Relaxed structures: amorphous Co78Zr12B10

A learned potential made each cell by melting and quenching, and DFT then relaxed it at 0 K.

A cell of the glass, with its volume free (10 B, 78 Co and 12 Zr atoms), relaxed in r2SCAN:
100
Lattice="10.5278 0 0 0 10.5278 0 0 0 10.5278" pbc="T T T"
Zr 8.717 6.962 0.134
Co 6.588 5.347 0.186
Co 4.122 5.22 0.317
Co 2.454 6.859 0.343
Co 2.577 9.147 0.296
Co 8.945 10.197 0.319
Co 2.087 2.513 0.634
Co 7.067 1.329 0.813
Co 8.195 3.484 0.851
Co 6.784 9.152 0.872
B 4.325 1.826 1.069
Co 1.736 4.816 1.1
Co 4.835 7.434 1.124
Co 5.761 3.389 1.214
Co 10 4.794 1.577
Co 4.755 10.31 1.584
Co 0.554 7.18 1.681
Co 0.662 9.755 1.849
Zr 9.987 1.686 1.867
Co 2.52 0.687 1.953
B 5.395 5.386 1.951
Co 3.551 3.469 2.083
Co 7.004 7.09 2.055
Co 9.157 8.714 2.095
Co 7.595 0.036 2.622
Co 7.334 4.84 2.6
Co 3.354 5.736 2.645
Zr 2.94 8.399 2.771
Co 5.125 1.618 2.897
Co 7.206 2.546 2.949
Co 1.208 3.496 2.978
Co 5.701 8.886 3.101
Co 9.051 6.35 3.158
Co 1.015 5.814 3.537
Co 9.309 3.714 3.571
Co 5.192 3.953 3.657
Co 2.864 2.111 3.892
Co 9.707 10.475 3.866
Co 1.552 0.09 4.001
Co 7.906 8.433 3.953
Co 3.892 10.522 4.058
Zr 5.593 6.478 4.221
Zr 0.169 8.231 4.416
Co 6.323 0.033 4.558
Co 8.114 1.495 4.676
Co 0.374 2.061 4.722
B 4.415 8.628 4.729
Co 3.026 6.737 4.873
Co 7.329 3.97 5.08
Zr 2.435 4.196 5.394
Co 10.351 4.623 5.431
Zr 5.347 2.215 5.639
B 9.192 2.882 5.62
Co 2.461 8.901 5.628
Co 6.311 8.542 5.712
Co 8.527 9.708 5.827
B 9.6 0.999 5.944
Zr 8.437 6.553 5.956
Co 4.958 4.763 6.083
Co 2.675 1.282 6.169
Co 1.025 6.586 6.212
Co 4.414 10.116 6.238
Co 0.611 10.384 6.154
B 4.321 7.805 6.261
Co 6.676 0.161 6.93
B 6.733 4.89 6.874
B 0.703 8.515 6.908
Co 8.223 1.778 7.248
Co 8.561 4.067 7.161
Co 3.289 6.149 7.199
Co 5.777 6.77 7.223
Zr 0.339 2.497 7.484
Co 3.766 3.365 7.538
Co 0.162 5.177 7.81
Co 7.583 8.359 7.797
Co 5.297 8.977 7.913
Co 9.839 7.489 8.097
Co 4.657 1.051 8.205
Zr 2.426 9.876 8.191
Zr 9.577 10.133 8.271
Co 7.547 5.852 8.47
Co 1.624 7.283 8.508
Co 2.365 2.055 8.734
Co 4.993 5.134 8.665
Zr 6.583 3.048 8.911
Co 2.399 4.685 9.098
Co 6.92 0.227 9.232
Co 3.946 7.329 9.162
Co 9.007 4.472 9.471
Co 6.234 7.43 9.624
B 7.744 8.998 9.643
Co 9.003 1.886 9.713
Co 4.122 3.053 9.943
Co 0.428 5.894 10.025
Co 4.846 9.438 10.006
Co 0.373 3.356 10.056
Co 0.823 0.662 10.225
B 5.318 1.178 10.192
Co 0.364 8.58 10.242
Co 3.342 0.709 10.264

A cell of the glass, with its volume free (10 B, 78 Co and 12 Zr atoms), relaxed in r2SCAN:
100
Lattice="10.5319 0 0 0 10.5319 0 0 0 10.5319" pbc="T T T"
Co 9.261 8.566 0.09
Co 3.242 9.578 0.225
Co 7.628 10.278 0.431
Co 8.709 4.176 0.645
Co 10.467 2.526 0.727
B 4.636 3.218 0.73
Co 1.762 4.909 0.676
Co 3.851 1.23 0.75
Co 7.736 6.328 0.779
Co 1.248 8.45 1.129
Co 6.114 1.505 1.197
Co 2.231 2.771 1.349
Co 1.621 0.432 1.427
Co 5.252 9.733 1.515
Co 6.529 3.822 1.601
Co 3.947 5.016 1.641
Co 7.245 8.385 1.793
Co 8.435 1.955 1.904
Co 3.81 7.823 1.983
B 9.078 5.549 2.104
Co 5.659 6.552 2.088
Zr 9.834 10.103 2.129
Co 0.163 4.449 2.207
Co 9.534 7.527 2.181
Co 4.468 2.855 2.598
Co 7.242 0.057 2.788
Zr 1.686 6.6 2.865
Co 2.856 9.648 2.929
Co 8.366 3.96 3.225
Co 4.951 0.624 3.279
Co 2.752 1.412 3.396
Co 2.522 3.975 3.366
Co 7.575 6.35 3.378
Zr 0.258 2.241 3.547
Co 6.591 2.325 3.526
Co 5.792 4.637 3.739
Co 5.389 8.692 3.753
Co 9.786 5.907 3.996
B 0.827 4.689 4.092
Co 7.966 8.592 4.106
Co 4.228 6.481 4.215
Co 10.475 8.436 4.206
Co 9.426 0.07 4.686
Co 4.158 2.867 4.829
Co 1.321 10.468 4.786
Co 8.477 2.191 4.928
Co 2.499 8.238 4.858
Co 6.91 0.236 5.032
Co 10.107 3.946 5.364
Co 7.771 4.718 5.418
Co 6.316 6.758 5.355
Co 1.996 2.207 5.625
B 6.364 8.941 5.6
Co 0.674 6.715 5.678
Zr 4.217 0.321 5.795
Co 6.257 2.546 5.778
Co 8.762 7 5.782
Co 5.293 4.714 6.024
Zr 2.4 4.794 5.957
Co 4.543 8.286 6.16
B 4.285 6.375 6.414
Co 8.533 9.376 6.396
Co 0.439 8.922 6.507
B 2.595 9.086 6.757
Co 7.557 1.156 7.133
Zr 10.254 1.187 7.115
B 0.376 3.657 7.141
Co 4.092 2.739 7.211
Co 8.677 3.269 7.161
Co 7.07 7.871 7.222
Co 2.072 0.378 7.276
Co 10.093 5.453 7.33
Co 2.621 7.193 7.316
Co 6.07 9.913 7.56
B 5.639 1.433 7.822
Co 6.324 3.537 7.824
Co 1.909 2.734 7.981
Co 4.067 5.056 8.032
B 0.768 6.917 7.996
Co 9.434 7.787 8.146
Zr 7.815 5.56 8.197
Co 5.125 7.155 8.257
Co 3.815 9.182 8.442
Co 1.582 5.045 8.6
Co 8.415 9.982 8.701
Co 3.696 0.957 8.797
Co 10.148 3.461 9.026
Zr 1.003 9.224 9.12
Zr 7.875 2.18 9.629
Co 5.323 2.461 9.576
Co 7.311 7.955 9.563
Co 5.619 0.004 9.763
Co 1.606 1.345 9.807
Co 3.344 3.666 9.791
B 1.38 3.405 9.916
Zr 2.906 6.851 9.989
Co 9.893 0.575 10.136
Zr 5.66 5.217 10.138
Zr 10.26 6.135 10.221
Co 5.247 8.015 10.457

A cell of the glass, with its volume free (10 B, 78 Co and 12 Zr atoms), relaxed in r2SCAN:
100
Lattice="10.5245 0 0 0 10.5245 0 0 0 10.5245" pbc="T T T"
Co 10.11 8.126 0.12
B 0.036 2.411 0.261
Co 7.257 1.691 0.386
Co 3.146 2.123 0.427
Co 7.687 4.368 0.491
Co 5.268 3.116 0.616
Co 2.949 4.662 0.555
Co 1.967 7.914 0.824
Co 5.363 0.424 1.024
Co 6.127 8.487 1.032
Zr 9.773 0.093 1.135
B 4.861 5.104 1.111
Co 9.583 6.017 1.065
Co 0.527 4.144 1.215
Co 3.968 9.046 1.396
Co 9.061 2.743 1.471
Co 1.77 10.171 1.781
Co 0.983 1.93 2.112
B 2.355 3.421 2.056
Co 7.218 10.315 2.143
Zr 6.818 6.21 2.194
Co 8.401 8.341 2.173
B 8.687 4.598 2.291
Co 4.175 6.674 2.271
Co 0.244 8.113 2.322
Co 4.156 4.199 2.697
Zr 1.744 5.827 2.734
Zr 3.618 1.261 2.784
Zr 6.652 3.118 2.904
Co 8.672 1.249 3.261
Co 2.788 8.473 3.255
Co 9.543 6.27 3.431
Zr 5.359 8.686 3.697
Co 10.419 10.037 3.668
Co 6.071 0.778 3.878
Zr 10.028 3.451 3.884
Co 2.345 3.471 4.14
B 9.455 8.274 4.069
B 1.869 9.891 4.204
Co 1.324 1.266 4.418
Co 7.836 5.03 4.416
Co 0.913 7.778 4.54
Co 7.549 7.604 4.628
Co 8.193 9.929 4.597
Co 4.613 2.819 4.716
Zr 5.217 5.438 4.863
Co 3.032 6.748 4.93
Co 3.775 0.089 4.966
Co 0.844 5.377 5.159
Co 7.55 1.855 5.39
Co 9.777 1.306 5.546
B 5.358 1.349 5.774
Co 9.539 6.909 5.754
Co 6.287 10.089 5.863
Co 2.812 8.823 6.04
Co 0.737 3.158 6.108
Co 2.74 1.956 6.184
Co 2.924 4.57 6.233
Co 9.17 4.687 6.301
Zr 0.126 9.472 6.303
Co 6.848 3.812 6.402
Co 5.556 7.886 6.362
Co 7.318 6.251 6.586
Co 1.343 6.818 6.827
Co 7.937 8.575 6.884
Co 4.706 2.908 7.138
Co 4.217 0.339 7.211
Co 3.684 6.815 7.198
Co 8.528 0.297 7.298
Co 6.567 1.418 7.527
Co 8.866 2.756 7.469
B 2.159 3.322 7.693
Co 5.292 5.225 7.675
Co 0.463 1.536 7.785
Co 0.371 4.693 7.833
Co 6.038 9.628 8.068
Co 1.955 10.164 8.092
Co 3.949 8.832 8.254
Zr 9.523 7.042 8.403
Co 7.849 4.994 8.479
Co 2.511 5.357 8.53
Co 2.897 1.693 8.624
Co 6.38 7.301 8.582
Co 1.646 7.962 8.836
Co 10.164 9.894 8.883
Co 6.66 3.083 9.063
Co 4.046 3.724 9.176
Co 5.102 1.16 9.379
Co 9.145 1.629 9.492
Co 1.45 3.41 9.609
Co 9.613 4.051 9.732
Zr 7.672 9.645 9.817
Co 5.895 5.179 9.93
B 5.081 9.447 9.973
Co 1.16 0.977 10.092
Zr 4.102 6.991 10.119
Co 1.022 5.972 10.207
Co 3.152 10.176 10.156
B 1.13 9.47 10.255
Co 7.785 6.877 10.377

A cell of the glass, with its volume free (10 B, 78 Co and 12 Zr atoms), relaxed in r2SCAN:
100
Lattice="10.5164 0 0 0 10.5164 0 0 0 10.5164" pbc="T T T"
Zr 7.102 2.28 0.125
Co 9.132 4.029 0.072
Co 5.393 0.126 0.286
Co 2.97 6.263 0.508
Co 6.97 8.715 0.56
Co 8.58 6.579 0.696
Co 0.375 10.473 0.689
B 9.225 1.261 1.028
Co 0.387 2.577 0.96
Co 2.831 10.357 1.133
Co 0.55 7.471 1.165
Zr 5.562 6.637 1.287
Co 2.716 2.369 1.422
Co 4.585 4.228 1.539
Co 9.157 9.006 1.63
Co 7.487 4.798 1.778
Co 1.906 4.599 1.865
Co 4.814 1.6 2.02
Co 10.15 4.969 2.01
Co 2.924 8.078 1.957
Co 4.991 9.333 2.2
Co 8.868 2.866 2.307
B 1.436 0.803 2.373
Zr 7.277 0.353 2.605
Co 0.705 9.24 2.748
Co 7.198 8.112 2.817
Co 9.917 0.874 2.893
Co 3.487 5.992 2.939
Co 9.402 7.05 2.932
Co 6.442 3.015 3.017
Co 0.934 2.846 3.257
Co 1.348 6.905 3.359
Co 2.753 9.783 3.534
Co 5.787 5.339 3.556
Co 2.952 1.489 3.672
Co 3.955 3.626 3.723
B 5.035 1.978 4.039
Co 8.192 4.381 3.984
Co 4.788 0.028 4.205
B 8.081 2.276 4.168
Co 9.269 9.205 4.185
Co 1.95 4.72 4.281
Co 10.254 5.201 4.316
Zr 4.459 7.954 4.643
Co 0.761 0.538 4.675
B 4.093 5.438 4.769
Co 6.83 9.309 4.821
Zr 7.522 6.733 4.942
Co 9.866 2.85 4.989
Co 6.598 1.286 5.074
Co 1.446 8.667 5.061
Co 10.174 7.291 5.244
Co 1.908 2.563 5.439
Co 8.885 0.729 5.479
Zr 6.171 3.773 5.708
Co 2.307 6.597 5.731
Co 4.314 1.995 5.969
Co 3.343 4.256 6.206
Co 8.773 5.127 6.305
Zr 2.668 0.141 6.471
Co 5.229 10.146 6.479
B 7.291 10.439 6.513
Co 4.793 6.069 6.591
Co 8.472 8.748 6.62
Co 0.001 9.728 6.561
Zr 0.675 4.537 6.737
Co 6.352 7.761 6.988
Co 0.402 1.66 7.194
Co 6.539 1.571 7.447
Co 10.447 6.968 7.414
B 8.31 6.89 7.461
Co 4.017 8.276 7.502
Co 1.725 8.441 7.581
Co 6.848 5.387 7.695
Zr 8.642 3 7.751
Co 2.586 2.829 7.864
Co 8.782 0.289 7.962
Co 4.58 4.246 8.235
Co 4.491 1.465 8.396
B 6.299 3.314 8.435
Zr 2.581 6.103 8.459
Zr 6.339 9.609 8.707
Co 0.821 10.276 8.728
Co 9.197 5.536 8.806
Co 5.051 6.679 9.02
Co 3.372 10.093 9.031
Co 0.48 3.514 9.097
Co 7.304 7.089 9.338
Zr 9.591 8.429 9.354
Co 9.888 1.503 9.592
Co 1.922 1.539 9.71
Co 6.491 4.726 9.965
Co 2.503 3.978 10.134
B 4.406 5.025 10.109
Co 1.869 8.447 10.051
Co 4.644 2.868 10.195
Co 0.57 5.562 10.313
Co 4.222 8.46 10.426
Co 8.227 10.495 10.397
B 3.739 1.149 10.47
